Relaxed structures from a DFT study of interstitial W in YAl3N4 (Cm)

They can include metastable forms and reference structures, such as a clean host or a free molecule. Learned potentials proposed many of the starting structures, and made any amorphous part.

A periodic cell (Al27N36WY9, charge +3, atomic moments summing to 0.7 μB), relaxed in r2SCAN:
73
Lattice="0 -9.8123 0 9.1326 0 5.0285 -8.6343 -4.9061 5.0669" pbc="T T T"
Y 0.128 -3.143 0.139
Y 0.225 -6.633 0.17
N -0.815 -8.356 1.064
N 0.086 -4.86 1.344
N 0.218 -1.28 1.463
W 2.66 -8.202 1.943
Al 1.811 -4.861 2.07
Al 1.993 -1.64 2.1
Al 0.333 -9.205 2.281
Al -1.365 -11.391 2.499
Al -1.365 -4.859 2.5
Al -1.802 -8.03 2.563
N 4.56 -8.146 3.162
N -1.115 -9.685 3.488
N -1.263 -6.512 3.485
N 4.925 -4.874 3.514
N -1.22 -3.195 3.457
N 4.845 -1.652 3.456
N 1.305 -8.289 3.793
N -4.669 -13.045 3.942
N 7.043 -9.781 3.889
N -4.664 -6.528 3.916
N 1.268 -4.922 3.904
N 1.325 -11.411 3.96
N -4.638 -9.808 3.972
N 7.183 -6.562 4.002
Al -5.58 -11.417 4.316
Al -5.534 -4.903 4.334
Al 0.394 -6.551 4.425
Al 0.419 -3.252 4.442
Al -5.508 -8.161 4.452
Al 6.47 -4.804 4.639
Al 6.368 -1.699 4.581
Al 0.466 -9.859 4.709
Y 3.247 -4.86 4.937
Y 3.303 -8.166 4.974
Al 6.776 -8.182 4.987
Y 3.279 -1.603 5.005
Y -2.757 -13.028 5.103
Y -2.693 -9.828 5.109
Y -2.796 -6.515 5.116
N -6.12 -11.375 6.226
N 3.321 -6.491 6.262
N -5.726 -5.035 6.293
N -2.342 -4.871 6.328
N 3.449 -3.245 6.319
N -2.268 -11.431 6.41
N 3.3 -9.794 6.358
N -2.501 -8.182 6.42
N 0.259 -3.267 6.444
N 6.053 -11.39 6.549
N 0.174 -6.579 6.455
N 0.168 -9.76 6.573
N -5.807 -8.182 6.551
N 5.729 -8.125 6.606
N 6.045 -4.873 6.566
Al -0.645 -4.891 6.924
Al 4.94 -6.449 7.12
Al 5.094 -3.244 7.134
Al -0.589 -11.465 7.169
Al 4.952 -9.804 7.154
Al -0.806 -8.15 7.188
Al 1.907 -6.566 7.405
Al 1.966 -3.252 7.398
Al 1.872 -9.759 7.509
Al -3.943 -8.195 7.558
Al -3.234 -4.873 7.895
Al -3.14 -11.451 7.983
N 2.037 -4.901 8.316
N 1.902 -11.443 8.385
N 1.99 -8.137 8.51
N -1.264 -8.116 9.104
Y 0.472 -4.959 9.775

A periodic cell (Al27N36WY9, charge +3, atomic moments summing to 2.4 μB), relaxed in r2SCAN:
73
Lattice="0 -9.8123 0 9.1326 0 5.0285 -8.6343 -4.9061 5.0669" pbc="T T T"
Y 0.117 -3.212 0.098
N -0.608 -8.429 1.014
N 2.338 -9.751 1.33
N 0.037 -4.867 1.368
N 0.139 -1.454 1.454
W 2.704 -7.776 2.075
Al 1.767 -4.814 2.079
Al 1.938 -1.692 2.105
Al 0.544 -9.386 2.201
Al -1.627 -8.098 2.536
Al -1.387 -4.864 2.531
Al -1.392 -1.645 2.511
N 4.559 -8.153 3.064
N -1.046 -9.726 3.443
N -1.22 -6.548 3.453
N 4.942 -4.871 3.528
N -1.289 -3.227 3.533
N 4.81 -1.659 3.457
N 1.336 -8.306 3.779
N 6.986 -9.786 3.918
N 1.246 -4.896 3.918
N -4.724 -13.042 3.956
N 1.298 -11.425 3.958
N -4.586 -9.77 3.954
N 7.195 -6.566 4.023
N -4.692 -6.465 3.997
Al -5.561 -11.363 4.256
Al 0.43 -6.578 4.383
Al -5.493 -8.147 4.473
Al -5.638 -4.856 4.451
Al 0.38 -3.249 4.461
Al 6.32 -1.719 4.606
Al 0.483 -9.841 4.684
Al 6.461 -4.8 4.669
Y 3.24 -4.894 4.928
Y 3.377 -8.181 4.984
Al 6.861 -8.198 4.999
Y 3.251 -1.616 5.013
Y -2.635 -9.828 5.076
Y -2.748 -6.536 5.067
Y -2.84 -13.028 5.167
Y -8.41 -11.499 5.189
N -6.137 -11.167 6.082
N 3.367 -6.515 6.289
N -2.354 -4.908 6.326
N 3.429 -3.275 6.308
N -2.242 -11.411 6.418
N 3.35 -9.792 6.359
N -2.505 -8.186 6.407
N 0.194 -6.576 6.453
N 0.254 -3.264 6.45
N 6.027 -11.417 6.566
N 0.183 -9.743 6.555
N -5.804 -8.169 6.552
N 5.851 -8.12 6.624
N 6.038 -4.874 6.591
Al -0.637 -4.89 6.878
Al 5.009 -9.794 7.149
Al -0.562 -11.453 7.157
Al -0.809 -8.141 7.174
Al 4.976 -6.446 7.171
Al 5.059 -3.27 7.156
Al 1.934 -6.561 7.406
Al 1.957 -3.26 7.402
Al 1.894 -9.734 7.478
Al -3.947 -8.201 7.549
Al -3.229 -4.894 7.903
Al -3.114 -11.441 7.988
N 1.908 -11.417 8.344
N 1.996 -4.89 8.334
N 2.021 -8.132 8.498
N -1.284 -8.102 9.095
Y 0.402 -5.152 9.74

A periodic cell (Al27N36WY9, charge +5, atomic moments summing to 0.8 μB), relaxed in r2SCAN:
73
Lattice="0 -9.8123 0 9.1326 0 5.0285 -8.6343 -4.9061 5.0669" pbc="T T T"
Y 0.106 -3.215 0.11
N -0.584 -8.44 1.038
N 0.081 -4.893 1.356
N 0.167 -1.424 1.453
W 2.717 -8.076 2.097
Al 1.794 -4.848 2.084
Al 1.943 -1.743 2.119
Al 0.406 -9.487 2.248
Al -1.367 -4.873 2.508
Al -1.404 -1.655 2.505
Al -1.637 -8.074 2.551
N 4.502 -8.124 2.932
N 4.78 -1.631 3.449
N -1.063 -9.724 3.472
N -1.214 -6.537 3.463
N 4.915 -4.874 3.522
N -1.242 -3.235 3.491
N 1.37 -8.298 3.654
N 1.307 -11.384 3.939
N 1.288 -4.901 3.912
N -4.711 -13.042 3.996
N -4.632 -9.786 3.988
N 6.938 -9.756 3.96
N 7.17 -6.571 4.027
N -4.691 -6.472 3.984
Al -5.576 -11.387 4.302
Al -5.612 -4.866 4.343
Al 0.415 -6.518 4.402
Al 0.408 -3.241 4.434
Al -5.509 -8.141 4.471
Al 6.292 -1.708 4.617
Al 0.468 -9.852 4.712
Al 6.439 -4.784 4.669
Y 3.246 -11.408 5.036
Y 3.433 -8.151 5.004
Al 6.865 -8.191 5.033
Y 3.255 -4.852 4.973
Y -2.774 -13.016 5.124
Y -2.667 -9.805 5.089
Y -2.755 -6.522 5.076
Y -8.459 -11.506 5.162
N -6.156 -11.377 6.234
N -6.209 -14.674 6.345
N 3.37 -6.506 6.293
N -2.333 -4.883 6.322
N 3.443 -3.238 6.347
N -2.236 -11.402 6.402
N 3.343 -9.752 6.361
N -2.509 -8.167 6.418
N 0.201 -6.569 6.426
N 0.274 -3.238 6.417
N -5.803 -8.194 6.544
N 6.027 -11.405 6.582
N 0.193 -9.725 6.561
N 5.844 -8.12 6.638
N 6.043 -4.864 6.593
Al -0.605 -4.869 6.821
Al -0.557 -11.442 7.135
Al 4.994 -9.798 7.178
Al -0.816 -8.126 7.179
Al 4.988 -6.439 7.172
Al 5.076 -3.251 7.171
Al 1.927 -6.56 7.399
Al 1.952 -3.233 7.407
Al 1.899 -9.714 7.499
Al -3.953 -8.191 7.552
Al -3.204 -4.895 7.889
Al -3.1 -11.407 7.965
N 1.976 -4.876 8.319
N 1.909 -11.401 8.371
N 2 -8.109 8.511
N -1.3 -8.082 9.103
Y 0.369 -5.157 9.7

A periodic cell (Al27N36WY9, charge +4), relaxed in r2SCAN:
73
Lattice="0 -9.8123 0 9.1326 0 5.0285 -8.6343 -4.9061 5.0669" pbc="T T T"
N -0.125 -1.637 1.231
N 0.142 -8.129 1.453
N 0.148 -4.955 1.469
Al 1.939 -8.223 1.981
Al 1.948 -4.857 1.991
Al 1.561 -1.635 1.982
Al -1.393 -11.45 2.54
Al -1.342 -8.201 2.512
Al -3.475 -6.546 2.517
Al -1.342 -4.888 2.518
N 5.013 -8.13 3.383
N -1.766 -6.546 3.436
N 5.005 -4.948 3.385
N -1.217 -9.803 3.49
N -1.216 -3.285 3.493
N 5.036 -1.633 3.47
N 1.255 -1.635 3.844
N -4.63 -9.803 3.893
N 1.474 -8.267 3.897
N -4.807 -6.543 3.853
N 1.498 -4.813 3.911
N -4.629 -3.281 3.898
Al -5.646 -8.259 4.235
Al -5.645 -4.828 4.231
Al -5.461 -11.449 4.4
Al 0.408 -9.859 4.457
Al 0.412 -3.228 4.458
Al 6.52 -8.029 4.579
W 1.085 -6.539 4.639
Al 6.524 -5.051 4.573
Al 6.569 -1.634 4.73
Y 3.263 -1.651 4.824
Y 3.555 -8.205 5.028
Y -8.525 -14.636 5.104
Y -8.43 -11.442 5.113
Y -2.736 -9.694 5.066
Y -8.528 -8.267 5.11
Y 3.588 -4.913 5.067
Y -2.735 -3.383 5.07
Al -1.496 -6.541 5.321
N 2.574 -6.56 5.94
Y -4.326 -6.538 6.113
N -6.102 -8.094 6.216
N -6.108 -4.988 6.211
N -2.466 -11.443 6.286
N 3.409 -9.894 6.269
N -2.297 -7.94 6.289
N -2.295 -5.141 6.286
N 3.413 -3.205 6.277
N 0.194 -9.86 6.43
N 0.193 -3.224 6.431
N -5.739 -11.448 6.487
N 6.004 -8.176 6.472
N 6.002 -4.912 6.468
N 0.105 -6.544 6.592
N 6.061 -1.637 6.565
Al -0.783 -11.447 7.078
Al 5.072 -9.861 7.104
Al -0.547 -8.262 7.146
Al -0.544 -4.824 7.147
Al 5.076 -3.223 7.11
Al -3.91 -11.446 7.431
Al 1.927 -9.894 7.369
Al 1.925 -3.198 7.369
Al 1.818 -6.549 7.547
Al -2.986 -8.218 7.973
Al -2.982 -4.862 7.972
N 1.877 -8.248 8.319
N 1.878 -4.849 8.311
N 2.064 -11.453 8.424
N -1.376 -14.663 8.988
N -1.189 -11.447 9.015
N -1.375 -8.231 8.988

A periodic cell (Al27N36WY9, charge -2), relaxed in r2SCAN:
73
Lattice="0 -9.8123 0 9.1326 0 5.0285 -8.6343 -4.9061 5.0669" pbc="T T T"
Y -0.014 -9.818 0.102
N 0.309 -8.177 1.424
N 0.069 -4.97 1.375
N 0.18 -1.666 1.434
N 2.7 -6.507 1.492
N 2.663 -3.285 1.478
Al 1.795 -4.923 2.112
Al 1.986 -8.174 2.172
Al 1.877 -1.641 2.164
N -3.124 -8.373 2.314
Al -4.116 -6.582 2.437
N -3.111 -4.959 2.385
Al -4.158 -3.34 2.466
N -3.133 -11.514 2.642
Al -1.202 -11.448 2.673
Al -1.001 -8.264 2.688
Al -1.23 -4.946 2.699
N 4.613 -8.091 3.004
N 4.685 -1.615 3.05
N 4.606 -4.85 3.129
N -0.849 -9.848 3.638
N -0.94 -6.618 3.597
N -0.906 -3.301 3.58
Al 6.328 -7.863 3.717
Al 6.37 -1.566 3.921
N 1.535 -4.923 4.022
N 1.602 -8.179 4.063
N 1.598 -1.649 4.059
N -4.898 -13.115 4.224
N -4.956 -9.849 4.248
N -4.793 -6.623 4.216
Al 0.673 -6.558 4.528
Al 0.667 -3.272 4.529
Al 0.727 -9.817 4.583
Al -5.738 -8.201 4.629
Al -5.646 -4.961 4.609
Al -5.774 -11.497 4.664
Y -2.739 -9.798 4.736
Y -2.717 -3.217 4.829
Y -2.667 -6.588 4.961
Y 3.634 -8.284 5.106
Y 8.792 -6.619 5.095
Y 3.511 -4.964 5.057
Y 8.909 -3.276 5.113
Y 3.617 -1.63 5.068
W 6.431 -9.332 5.666
N -2.534 -11.361 6.187
N -2.481 -4.881 6.203
N -2.492 -8.315 6.337
N 0.25 -6.476 6.437
N 3.447 -3.3 6.434
N 0.253 -3.243 6.443
N 3.208 -9.913 6.522
N 0.22 -9.758 6.462
N 3.46 -6.618 6.459
N -5.889 -4.941 6.534
Al -0.703 -11.411 6.819
Al -0.648 -8.071 6.906
Al -0.748 -4.836 6.933
Al -4.174 -11.376 7.196
Al -4.208 -8.134 7.241
Al -4.078 -4.873 7.234
Al 4.742 -10.062 7.527
Al 1.913 -6.564 7.534
Al 1.773 -9.843 7.625
Al 1.916 -3.277 7.55
Al -2.224 -9.616 8.138
N -1.37 -11.191 8.544
N 1.942 -4.943 8.491
N 1.791 -11.501 8.613
N 1.829 -8.165 8.573
N -1.336 -8.073 8.67
N -1.425 -4.742 8.708

A periodic cell (Al27N36WY9, charge -3, atomic moments summing to 0.5 μB), relaxed in r2SCAN:
73
Lattice="0 -9.8123 0 9.1326 0 5.0285 -8.6343 -4.9061 5.0669" pbc="T T T"
N 0.106 -4.964 1.361
N 0.181 -1.65 1.44
N -0.296 -8.31 1.474
Al 1.784 -4.966 2.204
Al 1.74 -1.716 2.434
Al -1.377 -11.438 2.549
N 2.74 -9.807 2.507
Al -1.38 -4.939 2.523
N 2.826 -3.334 2.499
Al 1.159 -8.389 2.582
Al -1.649 -8.211 2.678
Al 4.744 -3.279 2.675
N 5.068 -4.945 3.544
N -1.311 -3.308 3.469
N -4.553 -12.843 3.64
N -4.687 -9.711 3.605
N -1.479 -6.524 3.604
N -4.657 -6.404 3.581
N 5.025 -1.645 3.562
N -1.537 -9.882 3.67
N 5.103 -8.254 3.656
Al -5.481 -8.048 3.896
Al -5.577 -11.312 3.973
N 1.062 -5.026 4.049
Al -5.445 -4.705 4.075
N 0.985 -11.459 4.191
N 0.809 -8.244 4.337
Y 3.096 -8.135 4.627
Al 6.599 -4.842 4.608
Al 0.26 -3.342 4.551
Al 6.589 -1.617 4.553
Al 0.058 -9.894 4.734
Al 6.647 -8.287 4.719
Al 0.123 -6.544 4.662
Y 3.196 -4.833 4.734
Y 3.166 -1.575 4.771
Y -2.813 -13.134 5.136
Y -8.352 -8.185 5.078
Y -8.221 -4.91 5.117
Y -8.312 -11.597 5.172
Y -3.072 -6.511 5.165
Y -3.157 -9.911 5.26
N -5.899 -11.118 5.877
N 3.33 -9.732 6.099
N 3.338 -6.519 6.054
N 3.419 -3.225 6.139
W -5.578 -12.979 6.284
N -2.275 -11.503 6.421
N -2.576 -8.204 6.423
N 6.128 -1.575 6.428
N 5.985 -8.146 6.51
N -2.419 -4.947 6.492
N 6.104 -4.861 6.452
N 0.145 -3.334 6.51
N 0.055 -9.788 6.632
N 0.056 -6.537 6.587
Al 5.037 -9.774 6.88
Al 5.035 -6.473 6.852
Al 5.133 -3.18 6.905
Al -0.584 -11.484 7.186
Al -0.849 -8.164 7.177
Al 1.883 -6.487 7.239
Al -0.737 -4.917 7.231
Al 1.855 -9.73 7.251
Al 1.916 -3.256 7.256
Al -3.76 -4.917 7.75
Al -3.071 -11.53 8.032
N 1.88 -11.391 8.168
N 1.959 -8.104 8.21
N 2.024 -4.867 8.192
N -1.277 -11.486 9.072
N -1.181 -8.157 9.091
N -1.099 -4.932 9.129

A periodic cell (Al27N36WY9, charge -4), relaxed in r2SCAN:
73
Lattice="0 -9.8123 0 9.1326 0 5.0285 -8.6343 -4.9061 5.0669" pbc="T T T"
N -0.243 -7.931 1.399
N 0.186 -4.835 1.396
N 0.198 -1.505 1.404
N 2.781 -3.228 2.345
Al 1.315 -7.739 2.367
Al 1.776 -1.578 2.381
Al -1.354 -11.416 2.484
N 3.033 -9.914 2.55
Al -1.378 -4.888 2.498
Al 1.708 -4.81 2.459
Al -1.571 -8.128 2.593
Al 4.691 -6.582 2.611
N 2.734 -6.438 2.708
Al 4.688 -3.281 2.666
Al -5.466 -8.337 3.247
N -1.353 -3.227 3.439
N -1.466 -9.813 3.518
N -4.684 -6.717 3.517
N 4.985 -4.915 3.533
N -4.68 -9.954 3.612
N 5.074 -8.147 3.626
N -1.526 -6.459 3.59
N -4.619 -3.482 3.615
N 5.076 -1.675 3.582
Al -5.625 -5.096 3.823
Al -5.574 -11.682 4.079
N 0.842 -8.123 4.128
N 1.023 -11.384 4.152
N 0.944 -4.867 4.204
Al 6.547 -4.919 4.494
Al 6.624 -1.646 4.543
Al 0.119 -9.791 4.572
Y 3.083 -8.223 4.552
Al 6.628 -8.168 4.597
Al 0.063 -6.484 4.646
Al 0.182 -3.212 4.587
Y 3.151 -4.998 4.781
Y 3.21 -1.623 4.763
Y -8.33 -11.372 5.001
Y -8.178 -14.501 5.137
Y -2.889 -13.102 5.142
Y -3.027 -9.859 5.096
Y -8.335 -8.071 5.081
Y -3.144 -6.477 5.147
W -5.558 -13.683 5.996
N 3.322 -6.687 6.11
N 3.392 -3.292 6.108
N 3.352 -9.75 6.156
N -2.542 -11.425 6.446
N -2.665 -8.171 6.385
N 6.107 -4.953 6.392
N 6.126 -1.696 6.425
N 0.011 -13.053 6.512
N -0.046 -9.807 6.502
N 6.02 -8.239 6.47
N -0.042 -6.606 6.539
N -2.411 -4.931 6.458
Al 5.115 -9.939 6.849
Al 5.093 -6.582 6.791
Al 5.103 -3.342 6.891
Al -0.937 -8.194 7.145
Al -0.86 -11.453 7.174
Al 1.75 -9.893 7.171
Al 1.742 -6.636 7.157
Al -0.735 -4.909 7.226
Al 1.831 -3.305 7.182
Al -3.646 -14.702 7.811
N 1.832 -5.004 8.006
N 1.946 -11.489 8.09
N 1.874 -8.269 8.169
N -1.181 -11.43 9.059
N -1.157 -8.201 9.073
N -1.145 -4.903 9.115

A periodic cell (Al27N36WY9, charge +6), relaxed in HSE06:
73
Lattice="0 -9.8123 0 9.1326 0 5.0285 -8.6343 -4.9061 5.0669" pbc="T T T"
Y -1.646 -9.769 1.032
N 0.399 -8.347 1.111
N 0.208 -4.719 1.248
N 0.577 -1.234 1.232
N 2.858 -9.784 1.827
Al 1.882 -4.8 2.058
Al 2.319 -1.713 2.273
Al 2.64 -7.976 2.483
Al -1.157 -4.821 2.463
Al -0.162 -8.091 2.919
Al -0.269 -1.662 2.928
N 4.438 -8.056 3.264
N 4.484 -1.685 3.29
N -0.834 -9.755 3.394
N -0.939 -6.5 3.374
N 4.741 -4.818 3.41
N -1.169 -3.204 3.502
N -4.48 -6.577 3.791
N -4.677 -9.949 3.915
N 7.011 -9.781 3.868
N 1.392 -8.066 4.003
N 1.382 -4.806 4.01
N 1.293 -1.726 3.995
Al 6.119 -8.097 4.169
Al 6.171 -1.682 4.153
Al 6.374 -4.863 4.297
Al -5.485 -8.182 4.405
N -5.406 -13.395 4.589
Al -5.747 -11.451 4.649
Al 0.52 -6.355 4.626
Al 0.655 -9.802 4.741
Al 0.379 -3.382 4.692
Y -2.603 -9.824 4.811
Y -3.052 -13.1 4.92
Y -2.584 -6.509 4.936
Y 3.297 -4.91 5.038
Y 8.906 -6.486 5.108
Y 3.253 -1.868 5.175
Y 3.339 -8.135 5.283
W -7.056 -14.446 5.458
N 5.653 -8.324 6.145
N 5.76 -1.568 6.126
N -2.573 -11.463 6.198
N -2.57 -8.209 6.224
N 3.045 -9.958 6.309
N -2.546 -4.825 6.292
N -5.741 -8.171 6.431
N 6.188 -4.966 6.439
N 0.053 -9.813 6.536
N 0.049 -6.519 6.496
N -5.765 -11.272 6.612
N 3.33 -6.384 6.57
N 0.164 -3.273 6.595
Al 5.405 -3.283 6.679
N 3.538 -3.499 6.806
Al 5.238 -6.685 7.017
Al -0.907 -11.464 7.054
Al 4.728 -9.957 7.089
Al -0.914 -8.19 7.065
Al -0.878 -4.865 7.162
Al -4.026 -8.225 7.341
Al -3.956 -11.24 7.391
Al 1.689 -6.627 7.489
Al -3.944 -4.916 7.478
Al 1.709 -9.847 7.585
Al 1.762 -13.035 7.685
Al 3.677 -4.981 8.216
N 1.978 -8.2 8.465
N 1.801 -11.419 8.623
N 1.765 -5.047 8.599
N -1.531 -11.448 8.877
N -1.41 -8.128 8.924
Y 0.53 -7.906 10.069

A periodic cell (Al27N36WY9, charge +5, net moment 1 μB), relaxed in HSE06:
73
Lattice="0 -9.8123 0 9.1326 0 5.0285 -8.6343 -4.9061 5.0669" pbc="T T T"
Y 0.11 -3.223 0.109
N -0.583 -8.427 1.039
N 0.074 -4.891 1.351
N 0.163 -1.419 1.437
W 2.718 -8.079 2.092
Al 1.787 -4.846 2.079
Al 1.942 -1.742 2.112
Al 0.399 -9.486 2.247
Al -1.367 -4.87 2.509
Al -1.403 -1.652 2.501
Al -1.637 -8.067 2.556
N 4.494 -8.125 2.955
N -1.066 -9.721 3.477
N -1.222 -6.531 3.476
N 4.917 -4.874 3.53
N -1.245 -3.23 3.493
N 4.781 -1.632 3.453
N 1.38 -8.296 3.649
N 1.313 -11.38 3.931
N 1.294 -4.902 3.911
N -4.704 -13.045 3.996
N -4.627 -9.791 3.993
N 6.933 -9.756 3.985
N 7.174 -6.574 4.033
N -4.69 -6.474 3.991
Al -5.579 -11.393 4.299
Al -5.615 -4.866 4.33
Al 0.416 -6.519 4.394
Al 0.411 -3.237 4.421
Al -5.512 -8.146 4.467
Al 6.292 -1.709 4.622
Al 0.473 -9.851 4.71
Al 6.446 -4.784 4.671
Y 3.245 -11.414 5.031
Y 3.421 -8.152 5.012
Al 6.852 -8.188 5.046
Y 3.255 -4.854 4.973
Y -2.773 -13.021 5.123
Y -2.667 -9.811 5.094
Y -2.761 -6.513 5.086
Y -8.461 -11.49 5.158
N -6.16 -11.388 6.235
N -6.213 -14.666 6.341
N 3.37 -6.504 6.288
N -2.324 -4.879 6.326
N 3.447 -3.239 6.337
N -2.241 -11.408 6.4
N 3.34 -9.762 6.353
N -2.507 -8.167 6.409
N 0.206 -6.575 6.42
N 0.279 -3.236 6.407
N -5.806 -8.194 6.541
N 6.025 -11.407 6.587
N 0.193 -9.728 6.56
N 6.043 -4.867 6.594
N 5.839 -8.12 6.654
Al -0.587 -4.873 6.796
Al -0.558 -11.445 7.127
Al 4.988 -9.802 7.18
Al -0.816 -8.127 7.179
Al 4.983 -6.438 7.176
Al 5.077 -3.252 7.17
Al 1.93 -6.562 7.398
Al 1.958 -3.233 7.399
Al 1.901 -9.72 7.499
Al -3.939 -8.191 7.558
Al -3.191 -4.89 7.898
Al -3.095 -11.411 7.971
N 1.966 -4.876 8.317
N 1.907 -11.407 8.373
N 1.995 -8.112 8.51
N -1.293 -8.08 9.107
Y 0.364 -5.136 9.704

A periodic cell (Al27N36WY9, charge +4), relaxed in HSE06:
73
Lattice="0 -9.8123 0 9.1326 0 5.0285 -8.6343 -4.9061 5.0669" pbc="T T T"
Y 0.159 -6.579 0.092
Y 0.122 -3.154 0.141
N -0.662 -8.376 1.048
N 0.084 -4.869 1.336
N 0.22 -1.311 1.46
W 2.716 -8.159 2.017
Al 1.797 -4.871 2.066
Al 1.978 -1.687 2.109
Al 0.395 -9.298 2.303
Al -1.367 -11.409 2.501
Al -1.358 -4.867 2.501
Al -1.709 -8.043 2.563
N 4.503 -8.142 3.158
N 4.808 -1.639 3.444
N -1.088 -9.699 3.486
N -1.238 -6.517 3.485
N 4.917 -4.877 3.517
N -1.216 -3.208 3.459
N 1.333 -8.303 3.793
N -4.671 -13.048 3.939
N 6.986 -9.763 3.925
N -4.662 -6.509 3.95
N 1.291 -4.929 3.9
N 1.334 -11.397 3.953
N -4.627 -9.805 3.987
N 7.168 -6.572 4.011
Al -5.575 -11.417 4.278
Al -5.557 -4.888 4.295
Al 0.413 -6.556 4.413
Al 0.427 -3.249 4.423
Al -5.506 -8.157 4.453
Al 6.451 -4.791 4.649
Al 6.327 -1.702 4.592
Al 0.482 -9.851 4.729
Y 3.273 -11.407 5.022
Y 3.288 -8.155 5.006
Al 6.802 -8.186 5.017
Y 3.256 -4.866 4.955
Y -2.755 -13.028 5.087
Y -2.674 -9.82 5.108
Y -2.766 -6.516 5.107
N -6.174 -11.456 6.189
N 3.344 -6.487 6.294
N -5.95 -4.91 6.254
N -2.357 -4.864 6.332
N 3.445 -3.244 6.317
N -2.288 -11.434 6.407
N 3.324 -9.781 6.369
N -2.503 -8.176 6.414
N 0.26 -3.256 6.42
N -5.81 -8.197 6.543
N 0.181 -6.572 6.452
N 6.052 -11.395 6.557
N 0.168 -9.755 6.583
N 5.808 -8.125 6.642
N 6.052 -4.871 6.574
Al -0.636 -4.88 6.864
Al -0.598 -11.464 7.134
Al 4.969 -6.452 7.142
Al 5.091 -3.246 7.131
Al 4.976 -9.8 7.165
Al -0.812 -8.137 7.192
Al 1.912 -6.56 7.412
Al 1.957 -3.246 7.388
Al 1.885 -9.745 7.507
Al -3.939 -8.196 7.557
Al -3.228 -4.86 7.909
Al -3.143 -11.453 7.988
N 1.991 -4.879 8.329
N 1.904 -11.434 8.374
N 1.984 -8.129 8.522
N -1.273 -8.096 9.113
Y 0.399 -5.047 9.74

A periodic cell (Al27N36WY9, charge +3, net moment 1 μB), relaxed in HSE06:
73
Lattice="0 -9.8123 0 9.1326 0 5.0285 -8.6343 -4.9061 5.0669" pbc="T T T"
Y 0.131 -3.144 0.14
Y 0.221 -6.636 0.168
N -0.813 -8.355 1.065
N 0.085 -4.864 1.338
N 0.218 -1.281 1.451
W 2.652 -8.193 1.95
Al 1.81 -4.862 2.068
Al 1.995 -1.642 2.098
Al 0.335 -9.208 2.282
Al -1.363 -11.392 2.495
Al -1.361 -4.865 2.499
Al -1.804 -8.029 2.566
N 4.548 -8.146 3.174
N -1.113 -9.687 3.49
N -1.266 -6.514 3.493
N 4.925 -4.876 3.52
N -1.22 -3.197 3.454
N 4.842 -1.651 3.46
N 1.318 -8.291 3.783
N -4.661 -13.047 3.945
N 7.043 -9.78 3.887
N -4.662 -6.523 3.923
N 1.276 -4.924 3.906
N 1.332 -11.407 3.956
N -4.633 -9.809 3.976
N 7.185 -6.564 4.001
Al -5.582 -11.421 4.311
Al -5.544 -4.899 4.334
Al -5.508 -8.161 4.446
Al 0.397 -6.553 4.42
Al 0.422 -3.249 4.434
Al 6.472 -4.805 4.641
Al 6.367 -1.7 4.582
Al 0.476 -9.856 4.709
Y 3.249 -4.862 4.941
Y 3.296 -8.165 4.977
Al 6.766 -8.182 4.989
Y 3.28 -1.606 5.006
Y -2.747 -13.027 5.096
Y -2.686 -9.827 5.112
Y -2.791 -6.511 5.12
N -6.129 -11.387 6.224
N 3.317 -6.49 6.261
N -5.746 -5.009 6.3
N -2.342 -4.866 6.328
N 3.448 -3.246 6.315
N -2.275 -11.432 6.407
N 3.298 -9.796 6.352
N -2.5 -8.18 6.412
N 0.262 -3.265 6.439
N 6.055 -11.391 6.549
N -5.807 -8.183 6.548
N 0.177 -6.581 6.452
N 0.17 -9.759 6.573
N 5.726 -8.125 6.614
N 6.048 -4.875 6.568
Al -0.64 -4.891 6.917
Al 4.935 -6.447 7.123
Al 5.095 -3.245 7.132
Al -0.591 -11.465 7.163
Al 4.949 -9.808 7.154
Al -0.807 -8.146 7.189
Al 1.907 -6.567 7.408
Al 1.969 -3.254 7.398
Al 1.876 -9.761 7.509
Al -3.931 -8.196 7.564
Al -3.235 -4.868 7.896
Al -3.141 -11.457 7.985
N 2.025 -4.901 8.321
N 1.899 -11.444 8.388
N 1.987 -8.139 8.515
N -1.259 -8.115 9.108
Y 0.461 -4.954 9.775

A periodic cell (Al27N36WY9, charge +2), relaxed in HSE06:
73
Lattice="0 -9.8123 0 9.1326 0 5.0285 -8.6343 -4.9061 5.0669" pbc="T T T"
Y -0.001 -9.766 0.041
Y 0.001 -3.342 0.039
N 0.172 -1.649 1.289
N 0.34 -8.03 1.435
N 0.338 -5.078 1.434
Al 2.291 -8.273 1.659
Al 2.293 -4.839 1.658
Al 1.876 -1.65 2.062
Al -1.349 -1.651 2.412
Al -1.357 -8.22 2.475
Al -1.356 -4.895 2.476
W 0.934 -6.554 2.799
N -1.212 -9.849 3.392
N 4.694 -8.208 3.361
N 4.693 -4.909 3.363
N -1.213 -3.265 3.394
N 4.743 -1.653 3.434
N -1.153 -6.559 3.485
N -4.672 -6.554 3.809
N -4.605 -9.801 3.868
N -4.606 -3.309 3.867
N 1.29 -1.651 3.946
N 7.192 -9.789 4.015
N 7.191 -3.327 4.014
Al -5.473 -11.461 4.233
Al -5.505 -8.174 4.33
Al -5.506 -4.937 4.33
N 0.902 -8.053 4.357
N 0.894 -5.061 4.36
Al 6.277 -8.181 4.467
Al 6.277 -4.933 4.468
Al 6.334 -1.651 4.493
Al 0.324 -9.831 4.554
Al 0.323 -3.281 4.555
Y 3.048 -8.155 4.872
Y 3.044 -4.956 4.87
Y -2.71 -9.818 5.02
Y -2.829 -6.559 4.99
Y -2.712 -3.3 5.02
Y 3.233 -1.651 5.036
Al 0.109 -6.559 5.114
N -5.688 -11.464 6.258
N -2.546 -11.465 6.334
N 3.341 -9.748 6.292
N -2.514 -8.16 6.347
N 3.294 -6.556 6.281
N -2.515 -4.959 6.346
N 3.341 -3.367 6.293
N -5.678 -8.082 6.397
N -5.68 -5.03 6.399
N 6.075 -8.169 6.476
N 6.076 -4.944 6.478
N 6.004 -1.65 6.463
N 0.063 -13.072 6.569
N 0.062 -9.854 6.566
N 0.032 -6.557 6.93
Al 5.057 -9.789 7.036
Al 5.021 -6.555 7
Al 5.056 -3.324 7.036
Al -0.883 -11.464 7.133
Al -0.891 -8.235 7.245
Al -0.891 -4.88 7.244
Al 1.865 -9.801 7.419
Al 1.865 -3.313 7.421
Al -3.956 -11.464 7.497
Al -3.934 -8.153 7.508
Al -3.935 -4.965 7.508
Al 1.898 -6.557 7.55
N 2.016 -11.461 8.363
N 1.964 -8.222 8.507
N 1.963 -4.891 8.509
N -1.468 -11.463 9.004
Y 0.518 -11.461 9.921
